Relaxed surfaces of CaB2C16 (Cm)

Miller indices refer to the conventional cell with roughly a = 13.1 Å, b = 7.5 Å, c = 6.2 Å, beta = 134.5°. A slab's termination, or an adsorbate's site, needn't be the most stable one. Unless it was free, the lattice is the bulk crystal's, which may come from another functional.

A (001) slab (6 B, 48 C and 3 Ca atoms), relaxed in r2SCAN with the first 19 atoms held:
57
Lattice="7.5328 0 0 -3.7664 6.5275 0 0 0 26.2322" pbc="T T F"
C 3.766 0.582 12.015
C 2.53 1.259 12.033
C 5.003 1.259 12.033
C 2.516 2.695 12.034
C 5.016 2.695 12.034
C 0 2.75 12.039
C -1.274 3.43 12.01
C 1.274 3.43 12.01
C 3.766 3.417 12.034
C -1.298 4.847 12.005
C 1.298 4.847 12.005
B 0 5.609 11.964
C 1.301 0.499 12.071
C 6.232 0.499 12.071
B 0 1.251 12.131
C 3.766 4.873 12.057
C -2.51 5.587 12.062
C 2.51 5.587 12.062
Ca 0 4.113 14.268
B 0 1.444 7.519
C 3.766 5.11 7.549
C -2.493 5.793 7.541
C 2.493 5.793 7.541
C 1.304 0.686 7.553
C 3.766 0.716 7.592
C 6.229 0.686 7.553
C 2.513 1.427 7.594
C 5.02 1.427 7.594
C 0 2.945 7.581
C 2.462 2.858 7.603
C 5.071 2.858 7.603
C -1.241 3.618 7.591
C 1.241 3.618 7.591
B 3.766 3.605 7.597
C -1.251 5.059 7.582
C 1.251 5.059 7.582
C 0 5.79 7.586
Ca 3.766 6.417 9.766
C 1.25 0.403 16.531
C 6.283 0.403 16.531
C 3.766 0.457 16.525
C 0 1.125 16.533
C 2.491 1.137 16.491
C 5.042 1.137 16.491
C 2.467 2.555 16.497
C 5.065 2.555 16.497
B 3.766 3.318 16.459
C 3.766 4.817 16.52
C -2.529 5.494 16.533
C 2.529 5.494 16.533
C 0 2.581 16.55
C -1.255 3.295 16.556
C 1.255 3.295 16.556
C -1.301 4.734 16.569
C 1.301 4.734 16.569
B 0 5.485 16.628
Ca 3.766 1.794 18.658

A (001) slab (6 B, 48 C and 3 Ca atoms), relaxed in r2SCAN with the first 19 atoms held:
57
Lattice="7.5328 0 0 -3.7664 6.5275 0 0 0 26.2458" pbc="T T F"
Ca 3.766 6.388 11.964
B 0 5.609 14.115
C 1.301 0.499 14.221
C 6.232 0.499 14.221
C 3.766 0.582 14.166
C 2.53 1.259 14.184
C 5.003 1.259 14.184
C 2.516 2.695 14.185
C 5.016 2.695 14.185
C 0 2.75 14.19
C -1.274 3.43 14.16
C 1.274 3.43 14.16
C 3.766 3.417 14.185
C -1.298 4.847 14.156
C 1.298 4.847 14.156
C 3.766 4.873 14.208
C -2.51 5.587 14.213
C 2.51 5.587 14.213
B 0 1.251 14.282
Ca 3.766 2.133 7.575
B 0 1.39 9.619
C 1.298 0.629 9.662
C 6.235 0.629 9.662
C 3.766 0.655 9.721
C 2.509 1.367 9.728
C 5.024 1.367 9.728
C 2.465 2.809 9.722
C 5.068 2.809 9.722
C 0 2.892 9.659
C -1.236 3.569 9.678
C 1.236 3.569 9.678
C -1.25 5.004 9.681
C 1.25 5.004 9.681
C 3.766 5.06 9.687
C -2.493 5.739 9.663
C 0 5.724 9.683
C 2.493 5.739 9.663
B 3.766 3.562 9.787
Ca 0 4.11 16.465
C 1.257 0.415 18.643
C 6.276 0.415 18.643
C 0 1.133 18.645
C 2.498 1.15 18.641
C 5.035 1.15 18.641
C 2.466 2.561 18.627
C 5.066 2.561 18.627
B 3.766 3.319 18.619
C 3.766 4.825 18.624
C -2.528 5.503 18.638
C 2.528 5.503 18.638
C 3.766 0.475 18.66
C 0 2.587 18.676
C -1.262 3.298 18.673
C 1.262 3.298 18.673
C -1.303 4.745 18.679
C 1.303 4.745 18.679
B 0 5.504 18.743
